Relaxed structures from a DFT study of Si2Cl6 adsorbed on amorphous Al2O3 with 7.2 OH per nm²

They can include metastable forms and reference structures, such as a clean host or a free molecule. Learned potentials proposed many of the starting structures, and made any amorphous part.

A slab (Al36Cl6H14O61Si2), relaxed in r2SCAN+rVV10 with the first 52 atoms held:
119
Lattice="10.3634 0 0 -0.0736 10.699 0 0 0 33" pbc="T T F"
H 0.559 4.656 5
H 9.607 0.713 5.199
H 5.632 10.403 5.731
O 0.467 5.129 5.829
O 9.748 10.666 5.761
H 9.216 6.821 6.071
O 5.081 10.394 6.52
H 5.85 3.325 6.611
H 1.074 0.032 6.696
O 8.667 6.339 6.703
O 9.895 2.857 6.856
O 7.309 9.059 6.923
O 7.394 1.112 7.008
O 5.21 2.731 7.013
O 2.407 3.369 7.13
Al 9.449 4.684 7.081
Al 1.776 5.05 7.104
O 2.843 6.349 7.106
Al 8.641 10.293 7.097
O 1.708 0.529 7.281
Al 1.059 2.227 7.485
Al 5.694 1.061 7.626
O 7.882 4.029 7.639
O 9.609 8.793 7.656
Al 5.698 9.097 7.78
Al 8.473 2.212 7.85
Al 8.071 7.673 7.858
O 3.776 9.044 8.201
Al 3.864 3.176 8.336
O 0.419 4.942 8.326
O 9.387 0.712 8.424
Al 3.141 7.388 8.432
O 4.031 1.361 8.509
O 6.329 7.542 8.528
Al 2.936 10.63 8.5
O 5.972 10.427 8.972
Al 6.879 4.149 9.114
O 0.801 2.328 9.245
O 5.134 4.168 9.174
Al 10.305 8.272 9.16
O 1.593 7.613 9.329
O 9.011 7.104 9.36
O 7.605 2.534 9.503
O 2.728 4.054 9.619
Al 0.226 0.58 9.739
O 4.096 6.629 9.674
Al 0.954 4.024 9.782
O 1.936 10.629 9.955
O 7.274 5.504 10.122
Al 5.875 6.843 10.183
O 9.971 9.604 10.252
Al 4.009 4.947 10.604
Al 5.881 10.12 10.64
Al 8.892 5.938 10.705
O 10.068 4.565 10.957
Al 8.014 1.805 11.094
Al 1.988 7.281 11.082
O 9.736 1.313 11.2
O 6.365 8.45 11.193
O 4.383 10.546 11.493
O 6.885 0.539 11.582
O 2.467 5.65 11.559
O 5.236 5.969 11.617
O 0.278 7.439 11.681
Al 2.547 10.395 11.69
O 4.482 3.602 11.809
Al 10.093 9.144 11.902
O 2.752 8.527 12.07
O 7.612 3.087 12.214
O 2.285 1.458 12.25
O 8.624 5.935 12.516
O 0.89 10.236 12.525
Al 0.394 1.219 12.72
Al 3.498 2.536 12.792
Al 6.001 3.345 12.8
Al 9.707 4.386 12.821
Al 7.065 8.522 12.871
Al 5.336 0.226 13.045
O 8.814 8.623 12.962
O 0.155 2.889 13.346
Al 2.256 5.4 13.291
Al 5.136 6.153 13.321
O 5.06 1.911 13.487
Al 9.961 7.071 13.479
O 0.559 5.535 13.565
O 2.57 3.714 13.781
O 6.491 7.156 13.796
O 6.595 9.988 13.806
O 9.343 0.838 13.88
H 1.639 3.334 13.868
O 6.04 4.728 13.922
O 3.494 6.545 13.867
O 3.84 10.031 13.886
Al 2.862 8.347 13.951
Al 7.638 5.658 14.1
O 0.995 8.069 14.198
O 8.635 4.182 14.373
Al 9.144 2.5 14.604
Al 8.009 10.637 14.699
H 3.794 10.194 14.846
O 8.852 6.767 14.948
H 0.824 8.459 15.066
Cl 1.652 0.906 15.444
O 7.67 1.599 15.373
H 8.575 7.609 15.37
O 3.127 8.565 15.681
O 8.461 9.403 15.824
H 6.955 1.894 15.945
O 10.16 2.795 16.169
H 3.034 7.843 16.301
H 9.828 3.595 16.616
H 8.94 9.645 16.621
Cl 4.663 1.33 16.943
Cl 3.651 4.478 16.867
Si 0.988 2.088 17.219
Si 3.239 2.64 17.696
Cl 0.211 0.477 18.247
Cl 0.421 3.665 18.664
Cl 3.615 2.716 19.694

A slab (Al36Cl6H14O61Si2), relaxed in r2SCAN+rVV10 with the first 52 atoms held:
119
Lattice="10.3634 0 0 -0.0736 10.699 0 0 0 33" pbc="T T F"
H 0.559 4.656 5
H 9.607 0.713 5.199
H 5.632 10.403 5.731
O 0.467 5.129 5.829
O 9.748 10.666 5.761
H 9.216 6.821 6.071
O 5.081 10.394 6.52
H 5.85 3.325 6.611
H 1.074 0.032 6.696
O 8.667 6.339 6.703
O 9.895 2.857 6.856
O 7.309 9.059 6.923
O 7.394 1.112 7.008
O 5.21 2.731 7.013
O 2.407 3.369 7.13
Al 9.449 4.684 7.081
Al 1.776 5.05 7.104
O 2.843 6.349 7.106
Al 8.641 10.293 7.097
O 1.708 0.529 7.281
Al 1.059 2.227 7.485
Al 5.694 1.061 7.626
O 7.882 4.029 7.639
O 9.609 8.793 7.656
Al 5.698 9.097 7.78
Al 8.473 2.212 7.85
Al 8.071 7.673 7.858
O 3.776 9.044 8.201
Al 3.864 3.176 8.336
O 0.419 4.942 8.326
O 9.387 0.712 8.424
Al 3.141 7.388 8.432
O 4.031 1.361 8.509
O 6.329 7.542 8.528
Al 2.936 10.63 8.5
O 5.972 10.427 8.972
Al 6.879 4.149 9.114
O 0.801 2.328 9.245
O 5.134 4.168 9.174
Al 10.305 8.272 9.16
O 1.593 7.613 9.329
O 9.011 7.104 9.36
O 7.605 2.534 9.503
O 2.728 4.054 9.619
Al 0.226 0.58 9.739
O 4.096 6.629 9.674
Al 0.954 4.024 9.782
O 1.936 10.629 9.955
O 7.274 5.504 10.122
Al 5.875 6.843 10.183
O 9.971 9.604 10.252
Al 4.009 4.947 10.604
Al 5.877 10.121 10.641
Al 8.891 5.936 10.703
O 10.06 4.558 10.949
Al 8.012 1.808 11.092
Al 1.991 7.278 11.081
O 9.732 1.308 11.204
O 6.367 8.453 11.197
O 4.382 10.549 11.501
O 6.877 0.546 11.583
O 2.47 5.649 11.561
O 5.237 5.969 11.617
O 0.279 7.436 11.673
Al 2.549 10.395 11.684
O 4.488 3.599 11.814
Al 10.099 9.14 11.902
O 2.751 8.529 12.066
O 7.616 3.096 12.206
O 2.295 1.45 12.27
O 8.619 5.933 12.511
O 0.893 10.236 12.526
Al 0.393 1.22 12.718
Al 3.504 2.538 12.804
Al 6.008 3.343 12.807
Al 9.694 4.368 12.811
Al 7.073 8.522 12.876
Al 5.359 0.227 13.047
O 8.822 8.619 12.961
O 0.172 2.888 13.341
Al 2.253 5.399 13.296
Al 5.142 6.151 13.321
O 5.065 1.909 13.498
O 0.551 5.524 13.54
Al 9.961 7.06 13.467
H 1.623 3.335 13.837
O 2.566 3.713 13.788
O 6.496 7.157 13.799
O 6.63 9.999 13.806
O 9.389 0.84 13.925
O 6.046 4.727 13.925
O 3.5 6.541 13.865
Al 2.869 8.333 13.944
O 3.906 9.98 13.903
Al 7.646 5.653 14.102
O 1.002 8.051 14.186
O 8.643 4.175 14.367
Al 9.178 2.506 14.663
Al 8.04 10.632 14.716
O 8.862 6.761 14.944
H 3.915 10.058 14.876
H 0.856 8.378 15.083
O 7.686 1.59 15.387
H 8.588 7.605 15.367
Cl 1.825 0.907 15.481
O 3.101 8.559 15.68
O 8.468 9.378 15.829
H 7.095 1.859 16.092
O 10.23 2.809 16.147
H -0.027 3.774 16.22
H 3.04 7.832 16.299
H 8.894 9.614 16.656
Cl 1.278 5.555 16.818
Cl 4.116 3.908 16.915
Si 1.112 1.901 17.185
Si 2.226 3.915 17.715
Cl 9.888 0.932 18.137
Cl 2.612 0.993 18.481
Cl 2.318 4.343 19.695

A slab (Al36Cl6H14O61Si2), relaxed in r2SCAN+rVV10 with the first 52 atoms held:
119
Lattice="10.3634 0 0 -0.0736 10.699 0 0 0 33" pbc="T T F"
H 0.559 4.656 5
H 9.607 0.713 5.199
H 5.632 10.403 5.731
O 0.467 5.129 5.829
O 9.748 10.666 5.761
H 9.216 6.821 6.071
O 5.081 10.394 6.52
H 5.85 3.325 6.611
H 1.074 0.032 6.696
O 8.667 6.339 6.703
O 9.895 2.857 6.856
O 7.309 9.059 6.923
O 7.394 1.112 7.008
O 5.21 2.731 7.013
O 2.407 3.369 7.13
Al 9.449 4.684 7.081
Al 1.776 5.05 7.104
O 2.843 6.349 7.106
Al 8.641 10.293 7.097
O 1.708 0.529 7.281
Al 1.059 2.227 7.485
Al 5.694 1.061 7.626
O 7.882 4.029 7.639
O 9.609 8.793 7.656
Al 5.698 9.097 7.78
Al 8.473 2.212 7.85
Al 8.071 7.673 7.858
O 3.776 9.044 8.201
Al 3.864 3.176 8.336
O 0.419 4.942 8.326
O 9.387 0.712 8.424
Al 3.141 7.388 8.432
O 4.031 1.361 8.509
O 6.329 7.542 8.528
Al 2.936 10.63 8.5
O 5.972 10.427 8.972
Al 6.879 4.149 9.114
O 0.801 2.328 9.245
O 5.134 4.168 9.174
Al 10.305 8.272 9.16
O 1.593 7.613 9.329
O 9.011 7.104 9.36
O 7.605 2.534 9.503
O 2.728 4.054 9.619
Al 0.226 0.58 9.739
O 4.096 6.629 9.674
Al 0.954 4.024 9.782
O 1.936 10.629 9.955
O 7.274 5.504 10.122
Al 5.875 6.843 10.183
O 9.971 9.604 10.252
Al 4.009 4.947 10.604
Al 5.88 10.114 10.641
Al 8.892 5.935 10.705
O 10.062 4.553 10.954
Al 8.01 1.817 11.092
Al 1.99 7.264 11.078
O 9.74 1.324 11.216
O 6.378 8.451 11.201
O 4.386 10.53 11.517
O 6.876 0.55 11.578
O 2.486 5.653 11.575
O 5.235 5.973 11.618
O 0.276 7.421 11.657
Al 2.547 10.413 11.672
O 4.512 3.567 11.776
Al 10.105 9.12 11.893
O 2.736 8.548 12.044
O 7.616 3.118 12.176
O 2.321 1.42 12.34
O 8.623 5.931 12.514
O 0.878 10.232 12.533
Al 0.392 1.212 12.727
Al 3.501 2.584 12.85
Al 6.009 3.334 12.791
Al 9.696 4.375 12.819
Al 7.083 8.514 12.885
Al 5.389 0.234 13.032
O 8.835 8.612 12.962
O 0.327 2.931 13.315
Al 2.28 5.35 13.32
Al 5.144 6.145 13.32
O 5.076 1.898 13.5
O 0.567 5.535 13.542
Al 9.97 7.052 13.476
H 1.257 3.251 13.66
O 2.651 3.746 13.814
O 6.495 7.152 13.807
O 6.66 10.006 13.797
O 6.051 4.722 13.918
O 3.5 6.589 13.868
Al 2.856 8.341 13.881
O 9.402 0.95 13.951
O 3.981 9.858 13.961
Al 7.652 5.632 14.1
O 1.008 8.081 14.179
O 8.659 4.136 14.33
Al 8.065 10.663 14.705
Al 9.158 2.53 14.908
O 8.863 6.739 14.94
H 0.735 8.677 14.895
H 4.185 9.97 14.907
O 7.619 1.556 15.425
H 8.599 7.578 15.376
O 3.084 8.281 15.772
O 8.539 9.389 15.776
H 3.223 7.349 16
H 7.064 1.725 16.188
Cl 1.488 10.504 16.178
O 10.14 2.533 16.298
H 0.265 3.291 16.613
H 9.054 9.579 16.564
Cl 4.803 9.967 17.139
Cl 2.338 5.632 17.213
Si 2.803 9.293 17.291
Si 1.935 7.353 18.336
Cl 10.257 7.555 18.331
Cl 2.431 10.341 19.134
Cl 2.581 6.949 20.213
